Relaxed structures from a DFT study of gaseous GeMe(OMe)2; name: dimethoxo(methyl)germanium

They can include metastable forms and fragments. An ion may have rearranged or come apart. Learned potentials proposed many of the starting structures.

The neutral form of GeMe(OMe)2 (3 C, 1 Ge, 9 H and 2 O atoms, doublet), relaxed in ωB97X-D3(BJ):
15
pbc="F F F"
Ge -0.525 -0.282 0.807
C -0.939 0.96 2.253
H -0.503 0.593 3.193
H -2.026 1.075 2.366
H -0.49 1.93 1.992
C -1.092 -0.067 -1.951
O -0.931 0.587 -0.706
H -0.148 -0.514 -2.313
H -1.855 -0.864 -1.906
H -1.421 0.68 -2.691
C 2.004 -0.832 -0.254
O 1.251 -0.478 0.89
H 1.674 -1.794 -0.689
H 3.059 -0.939 0.045
H 1.942 -0.056 -1.037

The cation of GeMe(OMe)2 (3 C, 1 Ge, 9 H and 2 O atoms, charge +1, singlet), relaxed in ωB97X-D3(BJ):
15
pbc="F F F"
Ge -0.177 -0.462 0.111
C -0.368 -1.497 1.695
H -1.032 -0.965 2.392
H 0.621 -1.63 2.16
H -0.798 -2.47 1.42
C 0.968 1.897 1.105
O 0.464 1.11 -0.004
H 0.889 1.356 2.061
H 0.379 2.822 1.152
H 2.02 2.132 0.897
C -0.584 -0.412 -2.664
O -0.673 -1.091 -1.38
H -0.133 0.584 -2.562
H 0.028 -1.043 -3.322
H -1.604 -0.331 -3.062

The anion of GeMe(OMe)2 (3 C, 1 Ge, 9 H and 2 O atoms, charge -1, singlet), relaxed in ωB97X-D3(BJ):
15
pbc="F F F"
Ge -0.328 0.506 1.281
C 1.411 -0.497 1.579
H 1.862 -0.828 0.629
H 2.128 0.169 2.09
H 1.24 -1.377 2.225
C -0.692 -1.641 -0.553
O -1.306 -0.871 0.434
H -0.055 -1.036 -1.231
H -1.462 -2.143 -1.178
H -0.046 -2.443 -0.132
C -0.573 2.046 -1.042
O 0.347 1.316 -0.295
H -1.234 2.682 -0.411
H -1.246 1.396 -1.645
H -0.046 2.72 -1.75
